Relaxed structures: bilayer CdCl2

The layers stand free in vacuum.

One layer alone (CdCl2), relaxed in r2SCAN+rVV10:
3
Lattice="3.8254 0 0 -1.9127 3.3129 0 0 0 25.92" pbc="T T F"
Cl 0 0 14.437
Cd 1.913 1.104 15.881
Cl 0 2.209 17.326
